Relaxed surfaces of LiTeAsO6 (P42nm)

Miller indices refer to the conventional cell with roughly a = 4.5 Å, c = 8.6 Å. A slab's termination, or an adsorbate's site, needn't be the most stable one. Unless it was free, the lattice is the bulk crystal's, which may come from another functional.

A (100) slab (6 As, 6 Li, 36 O and 6 Te atoms), relaxed in r2SCAN+rVV10:
54
Lattice="4.494 0 0 0 8.6474 0 0 0 27.3672" pbc="T T F"
O 0.482 1.639 6.819
O 0.48 6.865 6.871
O 1.016 4.34 7.264
Li 4.349 8.554 7.562
Te 0.12 2.859 8.079
As 0.187 5.784 8.061
O 3.551 4.422 8.644
O 3.387 1.564 8.848
O 3.503 7.101 8.814
O 1.378 0.094 9.486
O 1.304 2.823 9.547
O 1.266 5.813 9.458
As 2.286 1.48 10.313
Li 2.327 4.338 10.315
Te 2.307 7.223 10.283
O 3.183 0.1 11.105
O 3.24 2.819 11.117
O 3.29 5.829 11.183
O 1.051 1.501 11.694
O 0.934 4.408 11.747
O 0.984 7.151 11.714
As 0.054 5.823 12.545
Li 0.058 0.013 12.558
Te 0.054 2.883 12.564
O 3.673 4.414 13.366
O 3.629 7.152 13.381
O 3.565 1.509 13.455
O 1.318 5.833 13.912
O 1.426 0.09 14.001
O 1.382 2.828 13.986
As 2.301 1.499 14.822
Li 2.305 4.337 14.809
Te 2.301 7.207 14.803
O 3.181 0.084 15.62
O 3.231 2.827 15.653
O 3.298 5.825 15.674
O 1.043 1.506 16.184
O 0.936 4.424 16.262
O 0.993 7.143 16.25
Li 0.08 0.015 17.052
Te 0.06 2.899 17.084
As 0.039 5.804 17.054
O 3.551 7.147 17.82
O 3.513 1.489 17.909
O 3.625 4.418 17.881
O 1.14 5.888 18.52
O 1.256 2.777 18.554
O 1.304 0.098 18.723
As 2.434 1.461 19.306
Te 2.367 7.183 19.288
Li 2.102 4.231 19.805
O 3.263 0.016 20.104
O 2.727 2.541 20.496
O 2.729 5.963 20.548

A (110) slab (8 As, 8 Li, 48 O and 8 Te atoms), relaxed in r2SCAN+rVV10:
72
Lattice="6.3555 0 0 0 8.6474 0 0 0 26.4409" pbc="T T F"
O 0 0.034 7.039
O 0 5.85 6.99
O 0 2.71 7.057
Li 0 4.278 8.011
As 0 1.479 8.148
Te 0 7.147 8.219
O 1.95 1.497 8.282
O 4.406 1.497 8.282
O 2.009 7.081 8.318
O 4.346 7.081 8.318
O 1.998 4.413 8.377
O 4.358 4.413 8.377
Li 3.178 8.626 8.473
Te 3.178 2.87 8.612
As 3.178 5.822 8.669
O 0 0.08 9.426
O 0 2.786 9.635
O 0 5.872 9.739
O 3.178 5.796 10.398
O 3.178 0.078 10.492
O 3.178 2.855 10.469
Li 0 0.015 11.431
Te 0 2.881 11.528
As 0 5.819 11.533
O 1.344 1.494 11.617
O 5.012 1.494 11.617
O 1.197 4.416 11.6
O 5.159 4.416 11.6
O 1.253 7.164 11.614
O 5.103 7.164 11.614
As 3.178 1.481 11.732
Te 3.178 7.226 11.726
Li 3.178 4.337 11.788
O 3.178 0.093 12.911
O 3.178 2.814 12.938
O 3.178 5.838 13.011
O 0 5.838 13.43
O 0 0.093 13.53
O 0 2.814 13.503
As 0 1.481 14.709
Li 0 4.337 14.653
Te 0 7.226 14.715
O 1.834 1.494 14.824
O 4.522 1.494 14.824
O 1.981 4.416 14.841
O 4.375 4.416 14.841
O 1.925 7.164 14.827
O 4.431 7.164 14.827
Te 3.178 2.881 14.913
As 3.178 5.819 14.908
Li 3.178 0.015 15.009
O 0 0.078 15.949
O 0 2.855 15.972
O 0 5.796 16.043
O 3.178 5.872 16.702
O 3.178 2.786 16.805
O 3.178 0.08 17.015
Te 0 2.87 17.828
As 0 5.822 17.772
Li 0 8.626 17.968
O 1.18 4.413 18.064
O 5.175 4.413 18.064
O 1.169 7.081 18.123
O 5.187 7.081 18.123
O 1.228 1.497 18.159
O 5.127 1.497 18.159
Te 3.178 7.147 18.222
As 3.178 1.479 18.293
Li 3.178 4.278 18.43
O 3.178 0.034 19.402
O 3.178 2.71 19.384
O 3.178 5.85 19.451

A (100) slab (10 As, 10 Li, 60 O and 10 Te atoms), relaxed in r2SCAN+rVV10 with the first 36 atoms held:
90
Lattice="4.494 0 0 0 8.6474 0 0 0 36.3552" pbc="T T F"
O 1.371 2.813 13.932
O 1.311 5.815 13.871
O 1.403 0.075 13.963
As 2.247 1.481 14.807
Li 2.247 4.324 14.807
Te 2.247 7.194 14.807
O 3.091 0.075 15.651
O 3.123 2.813 15.683
O 3.183 5.815 15.743
O 0.936 1.491 16.118
O 0.844 4.398 16.21
O 0.876 7.137 16.179
Li 0 0 17.054
Te 0 2.87 17.054
As 0 5.805 17.054
O 3.65 4.398 17.898
O 3.618 7.137 17.93
O 3.558 1.491 17.99
O 1.371 2.813 18.426
O 1.311 5.815 18.365
O 1.403 0.075 18.457
As 2.247 1.481 19.301
Li 2.247 4.324 19.301
Te 2.247 7.194 19.301
O 3.091 0.075 20.145
O 3.123 2.813 20.177
O 3.183 5.815 20.237
O 0.936 1.491 20.612
O 0.844 4.398 20.704
O 0.876 7.137 20.673
Li 0 0 21.548
Te 0 2.87 21.548
As 0 5.805 21.548
O 3.65 4.398 22.392
O 3.618 7.137 22.424
O 3.558 1.491 22.484
O 0.422 1.623 6.817
O 0.421 6.851 6.872
O 0.962 4.326 7.258
Li 4.312 8.541 7.583
Te 0.068 2.846 8.077
As 0.136 5.77 8.062
O 3.502 4.409 8.648
O 3.463 7.086 8.829
O 3.348 1.548 8.861
O 1.334 0.077 9.474
O 1.262 2.811 9.536
O 1.224 5.796 9.451
As 2.231 1.464 10.312
Li 2.275 4.324 10.316
Te 2.254 7.207 10.286
O 3.118 0.086 11.117
O 3.169 2.805 11.134
O 3.219 5.817 11.209
O 0.977 1.482 11.669
O 0.867 4.394 11.726
O 0.912 7.14 11.697
As 0.008 5.808 12.549
Te 0.004 2.87 12.557
Li 0.006 8.645 12.557
O 3.645 4.399 13.388
O 3.614 7.135 13.422
O 3.551 1.493 13.484
O 1.367 2.811 22.934
O 1.304 5.817 22.871
O 1.398 0.076 22.967
As 2.255 1.484 23.807
Li 2.253 4.321 23.798
Te 2.251 7.193 23.798
O 3.114 0.07 24.629
O 3.159 2.816 24.658
O 3.224 5.806 24.686
O 0.972 1.493 25.146
O 0.871 4.41 25.238
O 0.922 7.128 25.221
Li 0.028 0.001 26.039
As 4.478 5.788 26.044
Te 0.007 2.883 26.069
O 3.509 7.134 26.82
O 3.471 1.472 26.904
O 3.581 4.4 26.881
O 1.216 2.762 27.526
O 1.101 5.872 27.494
O 1.255 0.085 27.707
As 2.383 1.446 28.293
Te 2.315 7.17 28.278
Li 2.065 4.218 28.772
O 3.209 0.002 29.097
O 2.668 2.527 29.484
O 2.669 5.947 29.538
